Relaxed surfaces of Ba6Mg23 (Fm-3m)

Miller indices refer to the conventional cell with roughly a = 15.2 Å. A slab's termination, or an adsorbate's site, needn't be the most stable one. Unless it was free, the lattice is the bulk crystal's, which may come from another functional.

A (111) slab (Ba6Mg23), relaxed in RPBE with the first 15 atoms held:
29
Lattice="10.8981 0 0 -5.4491 9.438 0 0 0 24.2849" pbc="T T F"
Mg 0 4.453 10.636
Mg -1.592 7.211 10.636
Mg 1.592 7.211 10.636
Ba 2.312 1.335 10.949
Ba 8.586 1.335 10.949
Ba 5.449 6.768 10.949
Mg 5.449 0.046 12.414
Mg 2.764 4.696 12.414
Mg 8.134 4.696 12.414
Mg 0 6.292 13.236
Mg 0 3.146 13.51
Mg 5.449 3.146 13.51
Mg -2.725 7.865 13.51
Mg 2.725 7.865 13.51
Mg 0 0 13.784
Mg 0 6.292 8.215
Mg 5.449 0.043 9.208
Mg 2.762 4.697 9.208
Mg 8.136 4.697 9.208
Mg 5.449 3.146 10.28
Mg 2.702 1.56 14.5
Mg 8.196 1.56 14.5
Mg 5.449 6.318 14.5
Ba -2.483 4.859 16.065
Ba 2.483 4.859 16.065
Ba 0 9.159 16.065
Mg 0 1.858 16.336
Mg -3.84 8.509 16.336
Mg 3.84 8.509 16.336

A (111) slab (Ba6Mg23), relaxed in RPBE with the first 11 atoms held:
29
Lattice="10.8981 0 0 -5.4491 9.438 0 0 0 24.2849" pbc="T T F"
Mg 0 6.292 6.965
Mg 5.449 0.043 7.958
Mg 2.762 4.697 7.958
Mg 8.136 4.697 7.958
Mg 5.449 3.146 9.03
Mg 0 4.453 9.386
Mg -1.592 7.211 9.386
Mg 1.592 7.211 9.386
Ba 2.312 1.335 9.699
Ba 8.586 1.335 9.699
Ba 5.449 6.768 9.699
Mg 5.449 0.095 11.212
Mg 2.807 4.672 11.212
Mg 8.091 4.672 11.212
Mg 0 6.292 12.07
Mg 0 3.175 12.247
Mg -2.699 7.851 12.247
Mg 2.699 7.851 12.247
Mg 0 0 12.326
Mg 5.449 3.146 12.447
Mg 2.693 1.555 13.242
Mg 8.205 1.555 13.242
Mg 5.449 6.328 13.242
Ba -2.487 4.856 14.836
Ba 2.487 4.856 14.836
Ba 0 9.163 14.836
Mg 0 1.835 15.027
Mg -3.86 8.52 15.027
Mg 3.86 8.52 15.027

A (111) slab (Ba6Mg23), relaxed in RPBE with the first 18 atoms held:
29
Lattice="10.8981 0 0 -5.4491 9.438 0 0 0 24.2849" pbc="T T F"
Mg 0 1.858 6.699
Mg -3.84 8.509 6.699
Mg 3.84 8.509 6.699
Ba -2.482 4.859 6.97
Ba 2.482 4.859 6.97
Ba 0 9.158 6.97
Mg 2.703 1.56 8.535
Mg 8.196 1.56 8.535
Mg 5.449 6.317 8.535
Mg 0 0 9.25
Mg 0 3.146 9.525
Mg 5.449 3.146 9.525
Mg -2.725 7.865 9.525
Mg 2.725 7.865 9.525
Mg 0 6.292 9.799
Mg 5.449 0.046 10.621
Mg 2.764 4.696 10.621
Mg 8.134 4.696 10.621
Ba 2.344 1.353 12.141
Ba 8.554 1.353 12.141
Ba 5.449 6.732 12.141
Mg 0 4.388 12.366
Mg -1.649 7.244 12.366
Mg 1.649 7.244 12.366
Mg 5.449 3.146 12.778
Mg 5.449 0.024 13.827
Mg 2.745 4.707 13.827
Mg 8.153 4.707 13.827
Mg 0 6.292 14.756

A (111) slab with Cl added as an adsorbate (Ba6ClMg23), relaxed in RPBE with the first 11 atoms held:
30
Lattice="10.8981 0 0 -5.4491 9.438 0 0 0 24.2849" pbc="T T F"
Mg 0 6.292 6.965
Mg 5.449 0.043 7.958
Mg 2.762 4.697 7.958
Mg 8.136 4.697 7.958
Mg 5.449 3.146 9.03
Mg 0 4.453 9.386
Mg -1.592 7.211 9.386
Mg 1.592 7.211 9.386
Ba 2.312 1.335 9.699
Ba 8.586 1.335 9.699
Ba 5.449 6.768 9.699
Mg 5.45 0.1 11.243
Mg 2.811 4.669 11.243
Mg 8.087 4.668 11.243
Mg 0 6.292 11.986
Mg 0 3.168 12.249
Mg -2.706 7.854 12.249
Mg 2.705 7.854 12.249
Mg 0 0 12.29
Mg 5.449 3.146 12.442
Mg 2.716 1.568 13.266
Mg 8.182 1.568 13.266
Mg 5.449 6.302 13.266
Mg -0.001 1.811 14.955
Ba -2.357 4.931 14.955
Ba 2.357 4.931 14.954
Mg -3.882 8.533 14.953
Mg 3.88 8.533 14.955
Ba 0 9.014 14.955
Cl -0.002 6.293 16.487

A (111) slab with Cl added as an adsorbate (Ba6ClMg23), relaxed in RPBE with the first 11 atoms held:
30
Lattice="10.8981 0 0 -5.4491 9.438 0 0 0 24.2849" pbc="T T F"
Mg 0 6.292 6.965
Mg 5.449 0.043 7.958
Mg 2.762 4.697 7.958
Mg 8.136 4.697 7.958
Mg 5.449 3.146 9.03
Mg 0 4.453 9.386
Mg -1.592 7.211 9.386
Mg 1.592 7.211 9.386
Ba 2.312 1.335 9.699
Ba 8.586 1.335 9.699
Ba 5.449 6.768 9.699
Mg 5.446 0.094 11.236
Mg 2.799 4.676 11.209
Mg 8.091 4.675 11.236
Mg -0.013 6.299 12.077
Mg -2.727 7.866 12.229
Mg 10.896 0.001 12.33
Mg 0.013 3.174 12.264
Mg 2.706 7.839 12.264
Mg 5.441 3.151 12.477
Mg 2.691 1.533 13.248
Mg 5.467 6.341 13.248
Mg 8.191 1.563 13.263
Ba 2.535 4.828 14.838
Ba -2.468 4.929 14.913
Ba -0.054 9.111 14.913
Mg -0.023 1.859 15.032
Mg 3.828 8.528 15.032
Mg -3.915 8.552 15.057
Cl -2.15 7.534 16.704

A (111) slab with OH added as an adsorbate (Ba6HMg23O), relaxed in RPBE with the first 11 atoms held:
31
Lattice="10.8981 0 0 -5.4491 9.438 0 0 0 24.2849" pbc="T T F"
Mg 0 6.292 6.965
Mg 5.449 0.043 7.958
Mg 2.762 4.697 7.958
Mg 8.136 4.697 7.958
Mg 5.449 3.146 9.03
Mg 0 4.453 9.386
Mg -1.592 7.211 9.386
Mg 1.592 7.211 9.386
Ba 2.312 1.335 9.699
Ba 8.586 1.335 9.699
Ba 5.449 6.768 9.699
Mg 5.449 0.105 11.247
Mg 2.816 4.666 11.248
Mg 8.082 4.667 11.248
Mg 0 6.292 11.927
Mg -0.001 3.16 12.236
Mg -2.712 7.858 12.236
Mg 2.712 7.857 12.236
Mg 0 0 12.318
Mg 5.449 3.145 12.439
Mg 2.72 1.573 13.287
Mg 8.177 1.569 13.287
Mg 5.451 6.296 13.288
Ba -2.198 5.02 14.943
Ba 2.199 5.025 14.942
Ba -0.003 8.832 14.942
Mg 0 1.81 14.989
Mg -3.882 8.533 14.989
Mg 3.881 8.533 14.989
O -0.001 6.293 15.907
H -0.001 6.293 16.88

A (111) slab with OH added as an adsorbate (Ba6HMg23O), relaxed in RPBE with the first 11 atoms held:
31
Lattice="10.8981 0 0 -5.4491 9.438 0 0 0 24.2849" pbc="T T F"
Mg 0 6.292 6.965
Mg 5.449 0.043 7.958
Mg 2.762 4.697 7.958
Mg 8.136 4.697 7.958
Mg 5.449 3.146 9.03
Mg 0 4.453 9.386
Mg -1.592 7.211 9.386
Mg 1.592 7.211 9.386
Ba 2.312 1.335 9.699
Ba 8.586 1.335 9.699
Ba 5.449 6.768 9.699
Mg 5.449 0.093 11.245
Mg 2.801 4.675 11.213
Mg 8.094 4.673 11.245
Mg -0.009 6.298 12.067
Mg -2.742 7.876 12.16
Mg 0.009 3.173 12.278
Mg 2.707 7.844 12.278
Mg 10.895 0.002 12.355
Mg 5.448 3.148 12.476
Mg 2.692 1.546 13.242
Mg 5.458 6.335 13.243
Mg 8.19 1.565 13.302
Ba 2.542 4.826 14.842
Ba -2.424 5.048 14.916
Ba -0.134 9.016 14.915
Mg 0.002 1.852 15.071
Mg -3.853 8.518 15.064
Mg 3.848 8.513 15.071
O -2.263 7.6 16.054
H -2.338 7.644 17.024

A (111) slab with OH added as an adsorbate (Ba6HMg23O), relaxed in RPBE with the first 18 atoms held:
31
Lattice="10.8981 0 0 -5.4491 9.438 0 0 0 24.2849" pbc="T T F"
Mg 0 1.858 6.699
Mg -3.84 8.509 6.699
Mg 3.84 8.509 6.699
Ba -2.482 4.859 6.97
Ba 2.482 4.859 6.97
Ba 0 9.158 6.97
Mg 2.703 1.56 8.535
Mg 8.196 1.56 8.535
Mg 5.449 6.317 8.535
Mg 0 0 9.25
Mg 0 3.146 9.525
Mg 5.449 3.146 9.525
Mg -2.725 7.865 9.525
Mg 2.725 7.865 9.525
Mg 0 6.292 9.799
Mg 5.449 0.046 10.621
Mg 2.764 4.696 10.621
Mg 8.134 4.696 10.621
Ba 2.15 1.241 12.303
Ba 8.748 1.241 12.303
Mg 0 4.423 12.343
Ba 5.449 6.957 12.305
Mg -1.62 7.228 12.342
Mg 1.62 7.228 12.342
Mg 5.449 3.146 12.736
O 0 0.002 13.352
Mg 5.449 0.029 13.806
Mg 2.747 4.706 13.807
Mg 8.151 4.706 13.807
H 0 0.004 14.325
Mg 0 6.294 14.756
